Relaxed structures from a DFT study of a Si dangling bond (backed by three Si, a centre of the Pb family) near the interface of SiO2 on Si(111)

They can include metastable forms and reference structures, such as a clean host or a free molecule. Learned potentials proposed many of the starting structures, and made any amorphous part.

A periodic cell (H11O170Si364, charge +1), relaxed in HSE06:
545
Lattice="11.5491 13.3358 0 -11.5491 13.3358 0 -0.2515 0.7446 30.4363" pbc="T T T"
Si -2.001 3.618 0.555
Si -2.012 16.96 0.554
Si -0.106 0.28 0.698
Si 0.032 6.871 0.733
Si 3.748 6.903 0.733
Si -5.957 10.34 0.69
Si -1.993 10.283 0.672
Si 5.617 10.356 0.686
Si -3.956 13.551 0.653
Si -0.142 13.632 0.693
Si 7.619 13.55 0.652
Si 1.956 16.797 0.746
Si 0.025 20.24 0.733
Si 3.753 20.269 0.734
Si -1.963 23.599 0.675
Si 1.846 23.615 0.731
Si 1.955 3.44 0.752
Si -7.774 13.728 0.794
Si 3.814 13.749 0.793
Si -5.879 16.934 0.832
Si 5.681 16.943 0.829
Si -3.931 20.191 0.85
Si -3.934 6.856 0.852
Si 1.842 10.293 1.237
Si -0.091 2.503 1.449
Si -3.972 9.17 1.354
Si 7.591 9.169 1.353
Si -9.7 12.521 1.449
Si -3.902 15.806 1.405
Si 7.652 15.806 1.404
Si -0.091 15.854 1.443
Si 1.897 5.705 1.496
Si -1.944 5.801 1.487
Si -0.122 9.105 1.514
Si -7.801 9.153 1.523
Si -5.881 12.525 1.514
Si -2.024 12.484 1.484
Si 5.688 12.533 1.518
Si 9.544 12.475 1.478
Si 1.848 12.598 1.457
Si -1.937 19.141 1.486
Si 1.895 19.062 1.488
Si -0.06 22.475 1.496
Si 3.811 9.12 1.551
Si -5.881 19.152 1.587
Si 5.66 19.159 1.587
Si -7.727 15.836 1.768
Si 3.823 15.856 1.764
Si -0.078 2.49 3.824
Si -1.963 5.795 3.842
Si -3.94 9.163 3.755
Si 7.619 9.162 3.755
Si -9.703 12.498 3.819
Si -2.013 12.485 3.838
Si 9.548 12.482 3.832
Si -3.907 15.808 3.792
Si -0.084 15.832 3.82
Si 7.649 15.808 3.791
Si -1.965 19.137 3.84
Si -0.073 22.478 3.843
Si 1.871 5.765 3.858
Si -0.072 9.141 3.892
Si 3.775 9.149 3.921
Si -7.778 9.152 3.867
Si -5.864 12.498 3.865
Si 1.845 12.491 3.863
Si 5.698 12.502 3.869
Si 1.871 19.112 3.85
Si -5.866 19.152 3.917
Si 5.684 19.159 3.916
Si -7.76 15.82 4.054
Si 3.797 15.828 4.051
Si -3.91 4.697 4.603
Si -2.032 8.031 4.601
Si 1.851 8.001 4.63
Si 5.732 8.049 4.644
Si -5.84 8.059 4.635
Si -7.79 11.382 4.638
Si -3.934 11.364 4.61
Si -0.087 11.379 4.626
Si 7.626 11.364 4.61
Si -1.995 14.709 4.619
Si 9.557 14.704 4.618
Si -3.905 18.032 4.603
Si -2.012 21.376 4.595
Si 1.85 21.352 4.615
Si -0.073 24.709 4.612
Si -0.061 4.691 4.655
Si 3.78 4.717 4.736
Si 3.775 11.388 4.652
Si -9.725 14.697 4.668
Si -5.805 14.702 4.68
Si 1.825 14.718 4.667
Si 5.748 14.707 4.681
Si -0.059 18.034 4.65
Si 3.777 18.061 4.732
Si -3.909 4.706 6.962
Si -0.064 4.7 7.002
Si -2.005 8.04 6.975
Si 1.853 8.024 6.984
Si -5.838 8.055 6.99
Si 5.712 8.053 7
Si -7.782 11.377 6.997
Si -3.923 11.362 6.971
Si -0.081 11.374 6.984
Si 3.771 11.379 7.012
Si 7.631 11.362 6.971
Si -9.718 14.694 7.022
Si -5.823 14.697 7.022
Si -1.999 14.706 6.979
Si 1.832 14.694 7.025
Si 5.73 14.699 7.022
Si 9.553 14.704 6.978
Si -3.912 18.042 6.962
Si -0.066 18.039 6.997
Si -2.006 21.376 6.967
Si 1.853 21.363 6.967
Si -0.078 24.708 6.969
Si 3.779 4.711 7.06
Si 3.78 18.051 7.055
Si -0.092 0.245 7.792
Si -1.997 3.592 7.757
Si 1.849 3.586 7.795
Si -3.926 6.926 7.772
Si -0.075 6.929 7.764
Si 3.785 6.94 7.785
Si 1.838 10.25 7.756
Si -5.849 10.272 7.776
Si -2.001 10.26 7.771
Si 5.707 10.273 7.78
Si -7.77 13.598 7.79
Si -3.907 13.576 7.777
Si -0.094 13.586 7.794
Si 3.782 13.604 7.792
Si 7.645 13.576 7.777
Si -5.822 16.93 7.768
Si -1.997 16.931 7.756
Si 1.849 16.927 7.791
Si 5.727 16.933 7.767
Si -3.919 20.261 7.774
Si -0.073 20.269 7.758
Si 3.782 20.281 7.779
Si -1.994 23.595 7.767
Si 1.837 23.585 7.752
Si -1.997 3.599 10.104
Si 1.851 3.591 10.139
Si -3.924 6.932 10.138
Si -0.062 6.933 10.123
Si 3.783 6.932 10.128
Si 1.83 10.242 10.109
Si -5.846 10.27 10.132
Si -1.995 10.264 10.136
Si 5.705 10.27 10.135
Si -3.917 13.576 10.125
Si -0.098 13.581 10.149
Si 7.633 13.576 10.126
Si 11.451 13.579 10.147
Si -5.817 16.93 10.11
Si -1.998 16.936 10.103
Si 1.851 16.927 10.136
Si 5.733 16.931 10.109
Si -3.925 20.267 10.139
Si -0.062 20.27 10.117
Si 3.782 20.268 10.122
Si -1.993 23.6 10.132
Si 1.83 23.578 10.105
Si -7.772 13.599 10.154
Si 3.778 13.601 10.157
Si -0.088 2.481 10.888
Si -1.985 5.826 10.886
Si 1.864 5.815 10.913
Si -0.087 9.14 10.946
Si -7.782 9.156 10.878
Si -3.916 9.162 10.917
Si 3.768 9.156 10.88
Si -9.71 12.457 10.884
Si -5.841 12.484 10.935
Si 1.839 12.459 10.885
Si 5.709 12.485 10.936
Si -7.746 15.848 10.891
Si -3.901 15.799 10.887
Si -0.088 15.819 10.887
Si 7.648 15.799 10.887
Si 3.803 15.851 10.89
Si -5.853 19.14 10.912
Si 5.695 19.142 10.91
Si -1.983 19.162 10.885
Si 1.864 19.153 10.909
Si -3.913 22.498 10.918
Si -0.086 22.476 10.945
Si -2.021 12.476 10.963
Si 9.53 12.475 10.963
Si -0.083 2.484 13.228
Si -1.968 5.831 13.232
Si 3.76 9.153 13.218
Si -9.721 12.442 13.227
Si 1.829 12.442 13.228
Si -3.887 15.795 13.233
Si -0.083 15.82 13.227
Si 7.662 15.795 13.233
Si -7.732 15.877 13.235
Si 3.817 15.877 13.235
Si -1.968 19.167 13.231
Si 3.76 22.489 13.215
Si 1.876 5.815 13.273
Si -0.101 9.131 13.323
Si -3.912 9.166 13.277
Si -5.845 12.486 13.299
Si -2.047 12.484 13.335
Si 5.704 12.486 13.3
Si 9.502 12.484 13.335
Si -5.862 19.13 13.27
Si 5.687 19.13 13.268
Si 1.876 19.15 13.269
Si -3.911 22.502 13.277
Si -0.102 22.466 13.321
Si -9.662 14.705 13.834
Si 1.887 14.706 13.833
Si -3.885 4.694 13.929
Si -5.855 8.043 13.941
Si 5.695 8.043 13.942
Si -3.885 18.03 13.929
Si -0.054 4.701 14.019
Si 1.866 8.034 14.049
Si -7.783 11.357 14.021
Si 3.767 11.358 14.022
Si -5.832 14.738 14.021
Si 5.718 14.739 14.021
Si -0.054 18.038 14.018
Si 1.866 21.369 14.046
Si -2.038 8.012 14.13
Si -0.119 11.371 14.065
Si -1.975 14.721 14.112
Si 9.573 14.721 14.113
Si -2.037 21.348 14.13
Si -0.119 24.706 14.066
Si -3.961 11.354 14.182
Si 7.589 11.354 14.183
Si -7.78 18.063 14.18
Si 3.769 18.064 14.179
Si -9.622 14.682 16.115
Si 1.927 14.682 16.114
Si -3.86 17.994 16.241
Si 7.689 17.994 16.241
Si -5.86 8.041 16.255
Si 5.689 8.041 16.256
Si -0.022 4.712 16.364
Si 1.876 8.037 16.401
Si -7.816 11.344 16.365
Si 3.733 11.344 16.366
Si -0.18 11.363 16.422
Si -5.835 14.748 16.364
Si 5.714 14.749 16.364
Si -0.022 18.048 16.363
Si 1.876 21.372 16.398
Si -0.18 24.698 16.422
Si -2.076 7.947 16.525
Si -1.945 14.744 16.501
Si 9.604 14.744 16.503
Si -2.075 21.282 16.525
Si -4.008 11.333 16.6
Si 7.542 11.333 16.601
Si -7.78 18.072 16.624
Si 3.769 18.072 16.622
Si -7.753 13.584 17.021
Si 3.797 13.585 17.021
Si 1.815 3.451 17.143
Si -4.102 6.79 17.148
Si 1.762 10.275 17.089
Si -11.479 13.624 17.055
Si 0.07 13.624 17.055
Si 1.815 16.787 17.143
Si 5.797 16.981 17.15
Si -4.102 20.125 17.148
Si 1.763 23.61 17.087
Si -1.934 3.68 17.229
Si -0.041 6.926 17.164
Si -3.938 13.643 17.164
Si 7.61 13.643 17.166
Si -5.751 16.98 17.15
Si -1.934 17.016 17.227
Si -0.04 20.262 17.164
Si 3.851 7.055 17.3
Si -5.995 10.155 17.265
Si -2.065 10.167 17.301
Si 5.554 10.155 17.266
Si 3.851 20.391 17.299
Si -2.065 23.502 17.303
H -7.81 13.621 18.499
H 3.739 13.621 18.499
O -10.998 13.796 18.632
O 0.551 13.796 18.631
O 1.525 2.995 18.719
O -4.642 6.47 18.697
O 1.645 10.307 18.72
O 1.527 16.331 18.719
O -4.641 19.805 18.697
O 1.648 23.64 18.718
O -4.117 13.862 18.788
O 7.43 13.861 18.79
O -5.413 17.219 18.756
O 6.135 17.219 18.755
O -1.82 3.915 18.865
O 4.137 7.449 18.901
O -6.304 9.85 18.877
O 5.245 9.851 18.877
O -2.012 9.962 18.948
O -1.82 17.25 18.864
O 4.137 20.784 18.899
O -2.014 23.294 18.949
Si 0.172 6.824 19.495
Si -10.348 14.97 19.538
Si 1.202 14.97 19.538
Si 0.173 20.158 19.494
Si -4.988 18.513 19.642
Si 6.56 18.514 19.642
Si -7.008 8.731 19.845
Si 4.541 8.731 19.846
H 1.217 5.844 19.869
H 1.217 19.178 19.867
O -1.286 6.272 20.036
O -1.286 19.608 20.035
O 0.608 8.286 20.101
Si 1.617 9.563 20.143
O -3.574 11.682 20.097
O 7.976 11.681 20.097
O 0.61 21.62 20.1
Si 1.618 22.898 20.142
Si -2.026 4.826 20.2
Si -3.519 13.288 20.156
Si 8.028 13.287 20.158
Si -2.024 18.161 20.199
O -2.006 13.795 20.343
O 9.54 13.796 20.344
O -9.004 14.438 20.258
O 2.546 14.436 20.258
O -3.617 4.916 20.448
Si -2.65 10.388 20.369
O -3.616 18.251 20.45
Si -2.649 23.723 20.372
O 3.144 9.197 20.512
O 3.145 22.532 20.512
O 0.132 1.903 20.711
O 0.134 15.238 20.712
O -6.232 18.712 20.671
O 5.316 18.713 20.67
O -3.563 9.247 21.046
O -6.014 8.496 21.125
O 5.533 8.497 21.127
O -3.564 22.584 21.051
O 1.117 10.646 21.22
O 1.117 23.982 21.216
O -1.494 10.721 21.424
O -4.349 13.82 21.398
O 7.197 13.813 21.401
Si -0.905 14.23 21.43
Si 10.644 14.23 21.43
O -1.494 24.056 21.425
O -1.42 4.157 21.518
O -6.784 14.727 21.548
O 4.765 14.727 21.549
O -1.416 17.492 21.516
Si -8.381 14.804 21.694
Si 3.168 14.802 21.693
O -0.151 12.899 21.937
O -0.151 26.235 21.935
Si -4.834 9.157 22.042
Si 6.713 9.158 22.045
Si -0.117 11.289 22.013
Si -0.116 24.624 22.014
O -8.831 16.299 22.132
O 2.716 16.296 22.132
Si -6.357 18.844 22.279
Si 5.193 18.843 22.279
Si -5.518 14.216 22.392
Si 6.029 14.214 22.394
O 1.398 6.833 22.59
O -5.24 10.616 22.613
O 6.305 10.616 22.615
O -1.523 15.115 22.643
O 10.027 15.115 22.644
O 1.396 20.159 22.59
O -4.908 6.083 22.679
O -4.91 19.42 22.681
O 3.946 6.44 22.762
O -8.905 13.78 22.841
O 2.645 13.777 22.841
O 3.946 19.774 22.764
Si -1.117 3.344 22.863
Si -1.117 16.68 22.863
H 0.607 7.224 22.96
H 0.612 20.564 22.96
O -6.43 17.439 23.075
O 5.122 17.437 23.072
O 0.423 3.442 23.239
O 0.422 16.774 23.244
O -5.959 12.975 23.293
O 5.582 12.974 23.296
O -4.432 8.395 23.435
O -4.953 15.34 23.387
O 6.596 15.337 23.389
O -4.438 21.732 23.439
Si 1.986 3.392 23.517
O 0.008 10.834 23.545
Si 1.985 16.726 23.518
O 0.013 24.171 23.545
Si 2.557 6.344 23.61
Si 2.556 19.676 23.611
Si -5.508 11.563 23.886
Si 6.037 11.563 23.889
Si -4.515 6.888 24.005
Si -4.52 20.224 24.008
O -1.86 4.006 24.12
O 2.445 4.811 24.069
Si -5.56 16.61 24.147
Si 5.992 16.609 24.146
O -1.864 17.344 24.116
O 2.448 18.143 24.07
Si -9.283 14.044 24.401
Si 2.266 14.042 24.399
O -3.121 6.32 24.631
O -3.126 19.657 24.635
O -10.799 13.599 24.674
O 0.75 13.596 24.671
O -9.209 15.633 24.651
O 2.34 15.63 24.652
O -6.73 11.055 24.804
O 4.817 11.052 24.809
O -4.331 17.394 24.81
O 7.221 17.393 24.809
O -4.218 11.746 24.866
O 7.324 11.748 24.869
H -1.695 13.102 24.887
H 9.855 13.101 24.89
O 2.374 7.147 25.016
Si 0.715 10.579 24.959
O 2.295 10.873 24.953
O 2.371 20.48 25.015
Si 0.718 23.916 24.96
O 2.298 24.213 24.955
Si -2.904 4.755 25.061
Si -2.907 18.091 25.061
O -5.745 19.967 25.059
O 5.811 19.967 25.058
O 0.578 9.019 25.302
O -8.245 13.249 25.348
O 0.581 22.355 25.3
O 3.3 13.246 25.35
O -6.527 16.191 25.37
O 5.023 16.193 25.369
Si -8.005 11.667 25.581
Si 3.539 11.664 25.58
Si -0.438 13.061 25.629
Si -0.437 26.398 25.633
O 0.005 11.546 26.041
O 0.006 24.882 26.041
Si 1.47 7.935 26.093
Si 1.469 21.27 26.095
Si -4.018 11.975 26.456
Si 7.533 11.982 26.458
O -2.452 4.644 26.612
O -2.453 17.975 26.611
Si -5.815 19.61 26.639
Si 5.738 19.612 26.638
O -4.04 13.539 26.849
O 7.516 13.547 26.846
O -2.615 11.304 26.914
O 8.93 11.301 26.911
Si -6.46 16.594 26.931
Si 5.092 16.596 26.93
O 0.347 7.133 26.969
O -0.576 13.962 26.953
O 10.971 13.962 26.956
O -5.757 18.051 27.037
O 5.793 18.052 27.037
O 0.341 20.468 26.965
O -4.504 7.029 27.173
O 2.466 8.589 27.195
O -7.788 11.455 27.174
O 3.751 11.452 27.176
O -4.511 20.366 27.173
O 2.466 21.92 27.194
O 4.367 6.806 27.282
O -5.186 11.252 27.273
O 6.358 11.274 27.284
O 4.372 20.146 27.275
O -7.911 16.657 27.61
O 3.639 16.656 27.608
O -5.626 15.475 27.729
O 5.921 15.474 27.729
O -0.611 3.147 27.806
O -0.915 9.378 27.802
O -3.056 15.739 27.814
O 8.488 15.748 27.821
O -0.612 16.482 27.813
O -0.923 22.709 27.8
Si -2.122 3.707 27.891
O -9.977 15.11 27.938
O 1.572 15.109 27.939
Si -2.126 17.04 27.89
Si -0.025 1.656 28.048
Si 3.761 8.088 28.021
O -6.671 9.237 28.042
O 4.884 9.238 28.028
Si -6.54 10.841 28.004
Si 5.006 10.842 28
Si -4.248 14.689 27.962
Si 7.303 14.692 27.962
Si -0.026 14.992 28.044
Si 3.758 21.421 28.026
O -2.073 7.054 28.105
Si -0.638 7.791 28.077
Si -2.237 10.273 28.094
O -2.079 20.388 28.099
Si -0.642 21.124 28.077
Si -2.241 23.609 28.094
Si -3.571 7.628 28.303
O -3.471 9.238 28.267
Si -3.574 20.965 28.301
O -3.479 22.574 28.262
Si -8.855 15.971 28.709
Si 2.693 15.974 28.706
O -2.315 4.429 29.335
O -2.326 17.76 29.334
O -0.454 1.082 29.495
O 0.013 7.632 29.543
O 3.381 7.707 29.535
O -2.061 11.095 29.473
O 5.035 11.348 29.528
O -6.484 11.36 29.524
O -4.238 14.077 29.456
O 7.307 14.077 29.455
O -0.449 14.405 29.491
O 0.006 20.952 29.54
O 3.382 21.016 29.532
O -2.077 24.434 29.47
O 1.993 3.812 29.598
O -8.035 14.915 29.636
O 3.508 14.91 29.633
O 1.994 17.149 29.595
O -4.258 7.223 29.69
O -4.262 20.56 29.689
H 1.61 24.321 29.676
H -6.289 17.699 29.789
H 5.264 17.699 29.787
